Relaxed crystal structures

MnFeN (Pmn21), relaxed in r2SCAN:
{"group": "Pmn2_1", "cell": {"a": 2.887, "b": 4.899, "c": 4.443}, "sites": [["Mn", "2a", 0, 0.0854, 0.25], ["Fe", "2a", 0, 0.4114, 0.7469], ["N", "2a", 0, 0.7429, 0.0005]]}

Mn2N (P42/mnm), relaxed in r2SCAN:
{"group": "P4_2/mnm", "cell": {"a": 4.815, "c": 2.955}, "sites": [["Mn", "4f", 0.2972, 0.2972, 0], ["N", "2a", 0, 0, 0]]}

MnFeAs2 (Pmc21), relaxed in r2SCAN:
{"group": "Pmc2_1", "cell": {"a": 3.496, "b": 6.271, "c": 5.553}, "sites": [["Mn", "2a", 0, 0.9657, 0.005], ["Fe", "2b", 0.5, 0.5408, 0.9921], ["As", "2a", 0, 0.3324, 0.2117], ["As", "2b", 0.5, 0.1802, 0.7884]]}

MnFeAs2 (Pmn21), relaxed in r2SCAN:
{"group": "Pmn2_1", "cell": {"a": 3.522, "b": 5.64, "c": 6.247}, "sites": [["Mn", "2a", 0, 0.7605, 0.215], ["Fe", "2a", 0, 0.2558, 0.2962], ["As", "2a", 0, 0.9553, 0.5833], ["As", "2a", 0, 0.4691, 0.9279]]}

MnFeGe2 (Pmn21), relaxed in r2SCAN:
{"group": "Pmn2_1", "cell": {"a": 3.301, "b": 5.671, "c": 6.193}, "sites": [["Mn", "2a", 0, 0.7598, 0.215], ["Fe", "2a", 0, 0.2467, 0.3495], ["Ge", "2a", 0, 0.9252, 0.6045], ["Ge", "2a", 0, 0.4415, 0.9581]]}
